Relaxed structures: CdS0.8125Se0.1875/MgS0.8125Se0.1875 on InP(001)

Each layer is strained to the substrate's lattice, and an alloy is one quasirandom cell.

Bulk MgS0.8125Se0.1875, strained in its (001) plane (16 Mg, 13 S and 3 Se atoms), relaxed in r2SCAN+rVV10:
32
Lattice="8.3226 0 0 0 8.3226 0 0 0 10.8352" pbc="T T T"
Mg 0 0.007 0.653
Mg 0 4.155 0.653
Mg 4.161 4.162 0.804
Mg 4.161 8.321 0.804
S 2.038 0.013 2.055
S 6.284 0.013 2.055
S 2.038 4.148 2.055
S 6.284 4.148 2.055
Mg 2.066 2.081 3.409
Mg 6.256 2.081 3.408
Mg 2.008 6.242 3.355
Mg 6.315 6.242 3.354
S 0 2.081 4.743
S 4.161 2.081 4.733
Se 4.161 6.242 4.736
S 0 6.242 4.753
Mg 0 0.006 6.063
Mg 4.161 0.06 6.143
Mg 4.161 4.102 6.143
Mg 0 4.156 6.063
S 2.051 0.011 7.425
S 6.272 0.011 7.425
S 2.051 4.151 7.425
S 6.272 4.151 7.425
Mg 2.021 6.242 8.742
Mg 6.302 6.242 8.742
Mg 2.015 2.081 8.759
Mg 6.309 2.081 8.76
S 0.001 2.081 10.155
Se 4.162 2.08 10.159
S 0 6.242 10.151
Se 4.161 6.242 10.156

A superlattice of the two layers (24 Cd, 24 Mg, 40 S and 8 Se atoms), relaxed in r2SCAN:
96
Lattice="8.3226 0 0 0 8.3226 0 0 0 34.0884" pbc="T T T"
Cd 0 0.019 0.739
Cd 0 4.142 0.739
Cd 4.161 0.057 0.794
Cd 4.161 4.104 0.794
S 2.064 0.029 2.237
S 6.259 0.029 2.237
S 2.064 4.132 2.237
S 6.259 4.132 2.237
Cd 2.032 6.242 3.661
Cd 6.29 6.242 3.661
Cd 2.08 2.081 3.752
Cd 6.243 2.081 3.752
S 0 2.081 5.216
S 4.161 2.081 5.226
S 0 6.242 5.19
Se 4.161 6.242 5.214
Cd 0 4.168 6.669
Cd 0 8.316 6.669
Cd 4.161 0.052 6.765
Cd 4.161 4.109 6.765
S 2.048 0.005 8.186
S 6.275 0.005 8.186
S 2.048 4.156 8.186
S 6.275 4.156 8.186
Cd 2.017 2.081 9.663
Cd 6.306 2.081 9.663
Cd 2.023 6.242 9.654
Cd 6.3 6.242 9.654
S 0 2.081 11.203
Se 4.161 2.081 11.198
S 0 6.242 11.203
Se 4.161 6.242 11.197
Cd 0 0.005 12.677
Cd 0 4.157 12.677
Cd 4.161 4.163 12.811
Cd 4.161 8.321 12.811
S 2.04 0.012 14.214
S 6.282 0.012 14.214
S 2.04 4.149 14.214
S 6.282 4.149 14.214
Cd 2.077 2.081 15.711
Cd 6.246 2.081 15.711
Cd 2.01 6.242 15.663
Cd 6.313 6.242 15.663
S 0 2.081 17.189
S 4.161 2.081 17.185
S 0 6.242 17.23
Se 4.161 6.242 17.187
Mg 0 0.02 18.512
Mg 0 4.141 18.512
Mg 4.161 0.064 18.577
Mg 4.161 4.097 18.577
S 2.062 0.029 19.866
S 6.26 0.029 19.866
S 2.062 4.133 19.866
S 6.26 4.133 19.866
Mg 2.027 6.242 21.145
Mg 6.296 6.242 21.145
Mg 2.074 2.081 21.232
Mg 6.249 2.081 21.232
S 0 6.242 22.528
S 0 2.081 22.552
S 4.161 2.081 22.562
Se 4.161 6.242 22.553
Mg 0 4.164 23.858
Mg 0 8.32 23.858
Mg 4.161 0.058 23.96
Mg 4.161 4.104 23.96
S 2.044 0.008 25.229
S 6.279 0.008 25.229
S 2.044 4.153 25.229
S 6.279 4.153 25.229
Mg 2.014 6.242 26.546
Mg 6.309 6.242 26.546
Mg 2.006 2.081 26.56
Mg 6.317 2.081 26.56
Se 4.161 2.081 27.946
Se 4.161 6.242 27.944
S 0 2.081 27.96
S 0 6.242 27.958
Mg 0 0.007 29.29
Mg 0 4.154 29.29
Mg 4.161 4.164 29.421
Mg 4.161 8.32 29.421
S 2.042 0.01 30.677
S 6.281 0.01 30.677
S 2.042 4.152 30.677
S 6.281 4.152 30.677
Mg 2.071 2.081 32.021
Mg 6.252 2.081 32.021
Mg 2 6.242 31.973
Mg 6.323 6.242 31.973
S 0 2.081 33.336
S 4.161 2.081 33.322
Se 4.161 6.242 33.338
S 0 6.242 33.375
